Relaxed structures from a DFT study of these cases:
- Al migration by the vacancy mechanism in Ta2AlC (P63/mmc)
- a neutral Al vacancy in Ta2AlC (P63/mmc)

They can include metastable forms and reference structures, such as a clean host or a free molecule. Learned potentials proposed many of the starting structures, and made any amorphous part.

The perfect supercell (32 Al, 32 C and 64 Ta atoms), relaxed in r2SCAN with forces of up to 0.11 eV/Å left:
128
Lattice="6.1523 10.656 0 -6.1523 10.656 0 0 0 13.9302" pbc="T T T"
C 1.534 2.664 -0.001
C -0.004 5.328 -0.001
C 3.072 5.328 -0.001
C -1.542 7.992 -0.001
C 1.534 7.992 -0.001
C 4.61 7.992 -0.001
C -3.08 10.656 -0.001
C -0.004 10.656 -0.001
C 3.072 10.656 -0.001
C 6.148 10.656 -0.001
C -1.542 13.32 -0.001
C 1.534 13.32 -0.001
C 4.61 13.32 -0.001
C -0.004 15.984 -0.001
C 3.072 15.984 -0.001
C 1.534 18.648 -0.001
Ta -0.004 1.766 1.257
Ta -1.542 4.43 1.257
Ta 1.534 4.43 1.257
Ta -3.08 7.094 1.257
Ta -0.004 7.094 1.257
Ta 3.072 7.094 1.257
Ta -4.618 9.758 1.257
Ta -1.542 9.758 1.257
Ta 1.534 9.758 1.257
Ta 4.61 9.758 1.257
Ta -3.08 12.422 1.257
Ta -0.004 12.422 1.257
Ta 3.072 12.422 1.257
Ta -1.542 15.086 1.257
Ta 1.534 15.086 1.257
Ta -0.004 17.75 1.257
Al -0.004 3.552 3.482
Al -1.542 6.216 3.482
Al 1.534 6.216 3.482
Al -3.08 8.88 3.482
Al -0.004 8.88 3.482
Al 3.072 8.88 3.482
Al -4.618 11.544 3.482
Al -1.542 11.544 3.482
Al 1.534 11.544 3.482
Al 4.61 11.544 3.482
Al -3.08 14.208 3.482
Al -0.004 14.208 3.482
Al 3.072 14.208 3.482
Al -1.542 16.872 3.482
Al 1.534 16.872 3.482
Al -0.004 19.536 3.482
Ta -0.004 1.766 5.706
Ta -1.542 4.43 5.706
Ta 1.534 4.43 5.706
Ta -3.08 7.094 5.706
Ta -0.004 7.094 5.706
Ta 3.072 7.094 5.706
Ta -4.618 9.758 5.706
Ta -1.542 9.758 5.706
Ta 1.534 9.758 5.706
Ta 4.61 9.758 5.706
Ta -3.08 12.422 5.706
Ta -0.004 12.422 5.706
Ta 3.072 12.422 5.706
Ta -1.542 15.086 5.706
Ta 1.534 15.086 5.706
Ta -0.004 17.75 5.706
C 1.534 2.664 6.964
C -0.004 5.328 6.964
C 3.072 5.328 6.964
C -1.542 7.992 6.964
C 1.534 7.992 6.964
C 4.61 7.992 6.964
C -3.08 10.656 6.964
C -0.004 10.656 6.964
C 3.072 10.656 6.964
C 6.148 10.656 6.964
C -1.542 13.32 6.964
C 1.534 13.32 6.964
C 4.61 13.32 6.964
C -0.004 15.984 6.964
C 3.072 15.984 6.964
C 1.534 18.648 6.964
Ta -0.004 3.561 8.222
Ta -1.542 6.225 8.222
Ta 1.534 6.225 8.222
Ta -3.08 8.889 8.222
Ta -0.004 8.889 8.222
Ta 3.072 8.889 8.222
Ta -4.618 11.553 8.222
Ta -1.542 11.553 8.222
Ta 1.534 11.553 8.222
Ta 4.61 11.553 8.222
Ta -3.08 14.217 8.222
Ta -0.004 14.217 8.222
Ta 3.072 14.217 8.222
Ta -1.542 16.881 8.222
Ta 1.534 16.881 8.222
Ta -0.004 19.545 8.222
Al -0.004 1.775 10.447
Al -1.542 4.439 10.447
Al 1.534 4.439 10.447
Al -3.08 7.104 10.447
Al -0.004 7.103 10.447
Al 3.072 7.104 10.447
Al -4.618 9.768 10.447
Al -1.542 9.768 10.447
Al 1.534 9.767 10.447
Al 4.61 9.768 10.447
Al -3.08 12.431 10.447
Al -0.004 12.431 10.447
Al 3.072 12.432 10.447
Al -1.542 15.095 10.447
Al 1.534 15.095 10.447
Al -0.004 17.759 10.447
Ta -0.004 3.562 12.671
Ta -1.542 6.226 12.671
Ta 1.534 6.226 12.671
Ta -3.08 8.89 12.671
Ta -0.004 8.89 12.671
Ta 3.072 8.89 12.671
Ta -4.618 11.554 12.671
Ta -1.542 11.554 12.671
Ta 1.534 11.554 12.671
Ta 4.61 11.554 12.671
Ta -3.08 14.218 12.671
Ta -0.004 14.218 12.671
Ta 3.072 14.217 12.671
Ta -1.542 16.882 12.671
Ta 1.534 16.882 12.671
Ta -0.004 19.546 12.671
